Relaxed surfaces of Zr6O (P-31m)

Miller indices refer to the conventional cell with roughly a = 5.6 Å, c = 5.2 Å. A slab's termination, or an adsorbate's site, needn't be the most stable one. Unless it was free, the lattice is the bulk crystal's, which may come from another functional.

A (21-32) slab (14 O and 84 Zr atoms), relaxed in r2SCAN:
98
Lattice="12.4299 0 0 0.811 15.3117 0 0 0 25.5364" pbc="T T F"
O 0.998 15.204 7.849
Zr 4.029 0.188 8.023
Zr 4.475 7.858 7.994
Zr 6.34 5.428 8.128
Zr 6.681 13.104 8.051
Zr 2.206 13.619 8.291
Zr 1.861 5.965 8.397
Zr 3.819 3.446 8.484
Zr 4.187 11.075 8.484
Zr 1.22 1.48 8.727
Zr 11.752 4.061 8.866
Zr 1.696 9.004 8.948
Zr 12.207 11.611 8.879
O 5.07 1.759 9.106
O 5.507 9.441 9.073
Zr 9.191 2.249 9.235
Zr 9.686 9.828 9.236
Zr 11.847 14.928 9.152
Zr 11.616 7.194 9.363
Zr 6.652 0.234 9.613
Zr 7.025 7.9 9.692
Zr 9.325 12.952 9.724
Zr 8.95 5.356 9.8
Zr 6.406 3.22 10.207
Zr 6.82 10.91 10.166
Zr 4.294 5.947 10.339
Zr 4.714 13.537 10.331
O 10.339 3.617 10.522
O 10.744 11.283 10.49
Zr 3.722 1.364 10.85
Zr 1.826 3.942 10.766
Zr 2.225 11.545 10.782
Zr 4.172 9.005 10.851
Zr 11.72 1.929 11.171
Zr 12.115 9.605 11.279
Zr 1.587 7.052 11.417
Zr 2.009 14.719 11.39
Zr 9.067 0.09 11.647
Zr 11.438 5.165 11.739
Zr 9.52 7.746 11.689
Zr 11.828 12.876 11.656
O 2.966 5.408 12.131
Zr 6.966 5.812 12.087
Zr 9.276 10.902 12.143
O 3.354 13.068 12.098
Zr 7.359 13.466 12.067
Zr 8.883 3.23 12.187
Zr 4.409 3.798 12.694
Zr 4.791 11.448 12.696
Zr 6.265 1.23 12.843
Zr 6.693 8.892 12.84
Zr 1.791 1.798 13.349
O 8.13 7.271 13.439
Zr 2.209 9.437 13.394
Zr 4.519 14.528 13.449
O 8.518 14.932 13.405
Zr 4.126 6.874 13.47
Zr 1.965 12.594 13.847
Zr 12.477 15.175 13.797
Zr 1.607 4.938 13.89
Zr 12.086 7.463 13.88
Zr 9.476 5.621 14.147
Zr 9.897 13.288 14.12
Zr 11.8 10.735 14.257
Zr 11.383 3.099 14.366
Zr 6.952 3.664 14.687
Zr 7.313 11.335 14.686
Zr 8.848 1.086 14.771
Zr 9.26 8.795 14.755
O 0.335 1.411 15.015
O 0.741 9.057 15.046
Zr 6.77 6.803 15.206
Zr 7.19 14.393 15.197
Zr 4.268 1.808 15.329
Zr 4.665 9.43 15.37
Zr 2.535 14.984 15.737
Zr 2.16 7.387 15.813
Zr 4.46 12.44 15.844
Zr 4.022 4.794 15.923
Zr 12.299 13.146 16.173
Zr 1.483 2.779 16.301
Zr 1.799 10.512 16.3
O 5.604 3.269 16.43
Zr 12.068 5.412 16.385
O 5.978 10.898 16.463
Zr 9.789 11.335 16.588
Zr 11.352 0.967 16.67
Zr 11.708 8.729 16.658
Zr 9.453 3.548 16.809
Zr 6.855 1.582 17.053
Zr 7.298 9.265 17.052
Zr 9.624 14.375 17.14
Zr 9.279 6.721 17.245
Zr 5.144 14.912 17.408
Zr 6.645 4.84 17.514
Zr 4.803 7.235 17.485
Zr 7.01 12.481 17.542
O 10.487 5.135 17.688
